Relaxed surfaces of CsZr3N12Hf6 (P31m)

Miller indices refer to the conventional cell with roughly a = 5.6 Å, c = 12.9 Å. A slab's termination, or an adsorbate's site, needn't be the most stable one. Unless it was free, the lattice is the bulk crystal's, which may come from another functional.

A (0001) slab (2 Cs, 12 Hf, 24 N and 6 Zr atoms), relaxed in r2SCAN with the first 18 atoms held:
44
Lattice="5.6457 0 0 0 9.7786 0 0 0 29.2364" pbc="T T F"
N 0 0 13.341
N 2.823 1.63 13.326
N 0 3.26 13.326
N 2.823 4.889 13.341
N 0 6.519 13.326
N 2.823 8.149 13.326
Zr 1.884 0 14.584
Zr 4.704 1.631 14.584
Zr 1.881 3.258 14.584
Zr 4.707 4.889 14.584
Zr 1.881 6.521 14.584
Zr 4.704 8.147 14.584
N 3.765 0 15.834
N 0.94 1.628 15.834
N 3.763 3.261 15.834
N 0.943 4.889 15.834
N 3.763 6.518 15.834
N 0.94 8.15 15.834
Cs 0.019 0 8.492
N 1.861 0 10.938
N 4.717 1.597 10.931
N 4.717 8.182 10.931
N 1.883 3.245 10.959
N 4.706 4.889 10.954
N 1.883 6.534 10.959
Hf 3.771 3.256 11.72
Hf 0.947 4.889 11.726
Hf 3.771 6.523 11.72
Hf 3.745 0 11.78
Hf 0.945 1.642 11.789
Hf 0.945 8.137 11.789
Hf 2.823 4.889 17.3
Hf 5.641 0 17.444
Hf 2.82 1.631 17.436
Hf 5.644 3.261 17.431
Hf 5.644 6.517 17.431
Hf 2.82 8.147 17.436
N 1.882 0 18.208
N 4.702 1.643 18.219
N 1.894 3.295 18.223
N 4.676 4.889 18.235
N 1.894 6.484 18.223
N 4.702 8.136 18.219
Cs 2.813 4.889 20.708

A (2-1-13) slab (5 Cs, 30 Hf, 60 N and 15 Zr atoms), relaxed in r2SCAN with the first 22 atoms held:
110
Lattice="9.7786 0 0 4.8893 15.3949 0 0 0 26.5437" pbc="T T F"
Cs 9.779 2.291 12.905
N 4.889 14.299 12.91
N 8.161 14.288 12.928
N 11.396 14.288 12.928
N 4.889 11.262 13.182
N 8.15 11.263 13.18
N 11.407 11.263 13.18
Hf 9.779 13.062 13.239
Hf 3.252 6.302 13.299
Hf 6.527 6.302 13.299
Hf 9.779 6.31 13.287
Zr 3.258 9.702 13.278
Zr 6.521 9.702 13.278
Zr 9.779 9.7 13.28
Hf 6.519 13.118 13.276
Hf 13.038 13.118 13.276
N 4.889 8.146 13.381
N 8.149 8.133 13.372
N 11.408 8.133 13.372
N 4.889 5.115 13.623
N 8.16 5.105 13.639
N 11.398 5.105 13.639
N 3.269 1.829 8.112
N 6.51 1.829 8.112
N 9.779 1.841 8.064
Cs 9.779 4.744 8.323
Hf 4.889 0.763 8.45
Hf 1.633 0.822 8.505
Hf 8.145 0.822 8.505
N 4.889 14.217 8.582
N 8.149 14.223 8.576
N 11.409 14.223 8.576
N 4.889 11.225 8.734
N 8.151 11.225 8.736
N 11.406 11.225 8.736
Zr 6.523 12.865 8.721
Zr 9.779 12.864 8.735
Zr 13.034 12.865 8.721
Hf 3.259 9.541 8.848
Hf 6.52 9.541 8.848
N 4.889 8.315 8.911
N 8.154 8.298 8.9
N 11.404 8.298 8.9
Hf 9.779 9.547 8.855
Cs 4.889 3.798 10.341
N 4.889 0.518 10.538
N 1.613 0.511 10.577
N 8.165 0.511 10.577
N 6.516 12.805 10.835
N 9.779 12.803 10.843
N 13.041 12.805 10.835
Hf 4.889 7.825 10.935
Hf 8.144 7.807 10.93
Hf 11.413 7.807 10.93
Hf 4.889 14.718 10.874
Hf 8.149 14.784 10.916
Hf 11.408 14.784 10.916
N 3.258 9.656 10.969
N 6.521 9.656 10.969
N 9.779 9.657 10.971
Zr 4.889 11.277 10.998
Zr 8.143 11.276 10.996
Zr 11.414 11.276 10.996
N 9.779 6.628 11.244
N 3.268 6.633 11.263
N 6.511 6.633 11.263
N 6.513 12.767 15.303
N 9.779 12.761 15.281
N 13.044 12.767 15.303
Hf 4.889 4.635 15.649
Zr 4.889 8.121 15.561
Zr 8.152 8.131 15.561
Zr 11.405 8.131 15.561
N 3.263 9.742 15.587
N 6.515 9.742 15.587
N 9.779 9.746 15.59
Hf 4.889 11.582 15.621
Hf 8.147 11.603 15.639
Hf 11.41 11.603 15.639
Cs 4.889 0.579 15.671
Hf 1.641 4.642 15.665
Hf 8.138 4.642 15.665
N 3.26 6.592 15.715
N 6.519 6.592 15.715
N 9.779 6.61 15.718
N 3.266 3.485 16.007
N 6.512 3.485 16.007
N 9.779 3.508 15.979
Hf 3.26 9.857 17.709
Hf 6.519 9.857 17.709
Hf 9.779 9.863 17.712
N 4.889 11.099 17.655
N 8.145 11.087 17.654
N 11.412 11.087 17.654
Zr 3.26 6.535 17.83
Zr 6.518 6.535 17.83
Zr 9.779 6.553 17.828
N 4.889 8.173 17.815
N 8.145 8.175 17.823
N 11.412 8.175 17.823
N 4.889 5.181 17.989
N 8.153 5.185 17.971
N 11.405 5.185 17.971
Hf 3.249 3.203 18.087
Hf 6.53 3.203 18.087
Hf 9.779 3.25 18.07
Cs 4.889 14.908 18.085
N 4.889 2.183 18.433
N 1.603 2.199 18.505
N 8.176 2.199 18.505

A (2-1-13) slab (5 Cs, 30 Hf, 60 N and 15 Zr atoms), relaxed in r2SCAN with the first 44 atoms held:
110
Lattice="9.7786 0 0 4.8893 15.3949 0 0 0 28.1615" pbc="T T F"
Cs 9.779 2.291 12.899
N 4.889 14.299 12.905
N 8.161 14.288 12.923
N 11.396 14.288 12.923
N 4.889 11.262 13.176
N 8.15 11.263 13.174
N 11.407 11.263 13.174
Hf 9.779 13.062 13.233
Hf 3.252 6.302 13.294
Hf 6.527 6.302 13.294
Hf 9.779 6.31 13.282
Zr 3.258 9.702 13.273
Zr 6.521 9.702 13.273
Zr 9.779 9.7 13.275
Hf 6.519 13.118 13.271
Hf 13.038 13.118 13.271
N 4.889 8.146 13.376
N 8.149 8.133 13.367
N 11.408 8.133 13.367
N 4.889 5.115 13.618
N 8.16 5.105 13.634
N 11.398 5.105 13.634
Cs 4.889 0.738 15.257
N 6.507 12.735 15.28
N 9.779 12.747 15.262
N 13.051 12.735 15.28
N 3.261 9.71 15.532
N 6.518 9.71 15.532
N 9.779 9.709 15.534
Hf 4.889 4.757 15.64
Zr 4.889 8.147 15.632
Zr 8.147 8.149 15.63
Zr 11.41 8.149 15.63
Hf 4.889 11.509 15.591
Hf 8.149 11.566 15.628
Hf 11.408 11.566 15.628
Hf 1.638 4.75 15.651
Hf 8.141 4.75 15.651
N 3.26 6.58 15.724
N 6.519 6.58 15.724
N 9.779 6.593 15.733
N 3.27 3.552 15.991
N 6.508 3.552 15.991
N 9.779 3.563 15.975
N 9.779 1.684 7.872
N 3.288 1.798 8.019
N 6.491 1.798 8.019
Hf 4.889 0.749 8.446
Hf 1.65 0.813 8.453
Hf 8.128 0.813 8.453
N 4.889 14.193 8.583
N 8.147 14.224 8.559
N 11.41 14.224 8.559
N 4.889 11.223 8.738
N 8.152 11.235 8.738
N 11.405 11.235 8.738
Zr 6.523 12.87 8.709
Zr 9.779 12.868 8.723
Zr 13.034 12.87 8.709
Hf 3.264 9.548 8.842
Hf 6.514 9.548 8.842
Hf 9.779 9.548 8.837
N 4.889 8.312 8.915
N 8.145 8.331 8.9
N 11.412 8.331 8.9
Cs 4.889 4.415 8.959
N 1.613 0.508 10.54
N 4.889 0.503 10.525
N 8.166 0.508 10.54
N 6.52 12.806 10.832
N 9.779 12.806 10.835
N 13.037 12.806 10.832
Hf 4.889 7.835 10.95
Hf 8.148 7.79 10.907
Hf 11.409 7.79 10.907
Hf 4.889 14.732 10.85
Hf 8.145 14.789 10.902
Hf 11.412 14.789 10.902
N 3.262 9.68 10.971
N 6.517 9.68 10.971
N 9.779 9.678 10.968
Zr 4.889 11.297 10.985
Zr 8.144 11.287 10.978
Zr 11.413 11.287 10.978
N 3.272 6.653 11.264
N 6.507 6.653 11.264
N 9.779 6.653 11.267
Cs 4.889 15.06 17.346
N 4.889 11.092 17.638
Hf 3.259 9.856 17.707
Hf 6.519 9.856 17.707
Hf 9.779 9.853 17.706
N 8.151 11.101 17.657
N 11.407 11.101 17.657
Zr 3.261 6.545 17.872
Zr 6.517 6.545 17.872
Zr 9.779 6.551 17.87
N 4.889 8.196 17.856
N 8.149 8.197 17.856
N 11.408 8.197 17.856
Hf 3.244 3.219 18.036
Hf 6.535 3.219 18.036
Hf 9.779 3.245 18.042
N 4.889 5.206 18.04
N 8.149 5.199 18.029
N 11.409 5.199 18.029
N 4.889 2.15 18.398
N 1.619 2.159 18.417
N 8.16 2.159 18.417
Cs 9.779 14.912 19.164

A (10-11) slab (3 Cs, 18 Hf, 36 N and 9 Zr atoms), relaxed in r2SCAN with the first 22 atoms held:
66
Lattice="5.6457 0 0 2.8229 13.7547 0 0 0 29.626" pbc="T T F"
Hf 2.823 0.865 12.76
N 2.823 10.261 12.846
N 4.69 1.662 13.063
Zr 4.704 11.437 13.295
N 1.888 7.452 13.533
N 6.586 12.606 13.736
Hf 3.768 8.218 13.805
Cs 2.823 4.302 14.067
Hf 5.646 0.349 14.307
N 5.646 9.682 14.37
N 1.889 1.087 14.575
Zr 7.527 10.859 14.815
N 4.692 6.876 15.046
Hf 6.578 7.636 15.335
N 3.763 12.026 15.262
Hf 5.646 13.524 15.831
N 2.823 9.117 15.899
N 4.712 0.499 16.122
Zr 4.707 10.279 16.34
N 1.888 6.301 16.56
N 6.588 11.447 16.784
Hf 3.768 7.054 16.866
Hf 5.808 2.258 8.235
N 1.82 3.213 8.399
N 5.878 11.947 8.534
Zr 7.527 13.015 8.849
N 4.791 9.014 9.053
N 0.95 0.628 9.266
Hf 6.407 10.006 9.343
Hf 2.79 2.07 9.701
Cs 5.805 5.979 9.692
N 4.769 2.768 9.848
N 2.829 11.497 9.909
Zr 4.728 12.61 10.086
N 1.84 8.613 10.442
Hf 3.743 9.354 10.672
N 6.647 13.733 10.662
Hf 5.659 1.511 11.248
N 5.666 10.804 11.321
N 1.908 2.248 11.538
Zr 7.581 12.001 11.796
N 4.696 8.036 12.008
Hf 6.579 8.771 12.261
N 3.784 13.16 12.253
N 5.63 8.55 17.37
Hf 2.832 12.928 17.369
N 4.714 13.663 17.623
Zr 7.48 9.715 17.837
N 4.69 5.718 18.115
N 3.747 10.895 18.313
Hf 6.58 6.45 18.389
N 2.763 7.978 18.973
Hf 5.667 12.362 18.962
N 7.572 13.087 19.189
Zr 4.673 9.107 19.548
Cs 0.658 2.104 19.683
N 6.575 10.21 19.722
N 1.822 5.211 19.808
Hf 3.804 5.892 19.935
Hf 3.004 11.716 20.303
N 5.635 7.338 20.381
N 4.625 12.695 20.583
Zr 1.874 8.703 20.781
N 3.527 9.764 21.101
N 4.773 4.75 21.241
Hf 6.42 5.709 21.417

A (10-13) slab (4 Cs, 24 Hf, 48 N and 12 Zr atoms), relaxed in r2SCAN with the first 32 atoms held:
88
Lattice="5.6457 0 0 2.8229 19.5047 0 0 0 29.3654" pbc="T T F"
N 4.692 18.226 12.48
N 4.712 9.655 12.573
N 0.943 5.621 12.934
Zr 1.881 3.57 13.07
Hf 5.646 7.903 13.065
Hf 6.578 18.762 13.091
N 2.823 1.517 13.197
N 7.534 17.008 13.547
Cs 5.646 12.734 13.632
N 1.889 8.411 13.664
N 3.763 4.396 14.008
Zr 4.704 2.347 14.142
Hf 2.823 6.633 14.088
Hf 3.768 17.53 14.171
N 5.646 0.301 14.283
N 4.711 15.766 14.635
N 4.69 7.195 14.73
N 0.94 3.169 15.084
Zr 1.884 1.12 15.217
Hf 5.646 5.452 15.214
Hf 6.591 16.316 15.234
N 5.646 18.57 15.345
N 7.515 14.549 15.703
N 1.889 5.979 15.796
N 3.765 1.944 16.157
Hf 2.823 4.226 16.288
Hf 3.755 15.085 16.314
Zr 7.527 19.398 16.293
N 2.823 17.345 16.42
N 4.711 13.331 16.77
N 4.712 4.734 16.887
Cs 2.823 9.057 16.855
N 1.916 3.671 8.194
Hf 5.965 12.223 8.383
N 6.849 10.421 8.678
Hf 3.598 4.238 8.893
Zr 2.081 8.514 8.949
N 2.965 6.527 9.031
N 7.496 13.119 9.055
N 4.638 2.515 9.226
Hf 0.917 2.986 9.727
Hf 2.804 11.52 9.828
N 3.709 9.236 9.856
Zr 4.641 7.164 10.026
N 4.822 11.981 9.989
N 5.601 5.249 10.115
N 1.846 1.219 10.336
Cs 2.643 16.34 10.502
N 6.632 8.15 10.726
Hf 5.667 10.254 10.801
Hf 3.737 1.695 10.857
Zr 1.821 5.962 10.852
N 2.819 3.988 10.986
N 7.52 19.438 11.401
N 1.851 10.945 11.537
N 3.782 6.852 11.894
Hf 0.932 0.505 11.989
Zr 4.73 4.746 12.033
Hf 2.822 9.185 12.029
N 5.636 2.757 12.177
N 0.946 0.717 17.18
Hf 5.662 2.959 17.342
Zr 4.678 18.212 17.315
Hf 6.585 13.823 17.367
N 5.624 16.134 17.474
N 1.892 12.048 17.873
N 1.892 3.496 17.983
N 6.585 19.028 18.397
Hf 2.885 1.735 18.451
Hf 3.737 12.735 18.538
Zr 7.578 17.025 18.488
N 2.777 14.84 18.609
N 4.765 2.282 19.046
N 3.793 17.789 19.247
N 4.581 11.046 19.411
Zr 4.757 15.842 19.356
N 5.706 13.795 19.524
Hf 5.683 0.453 19.605
Hf 6.592 11.541 19.607
N 1.938 1.042 20.143
N 6.426 16.523 20.338
N 1.92 9.966 20.386
Zr 7.349 14.535 20.415
Hf 5.828 18.783 20.452
N 2.575 12.651 20.728
Cs 0.949 3.906 20.922
Hf 3.454 10.853 21.038
N 7.478 19.424 21.184
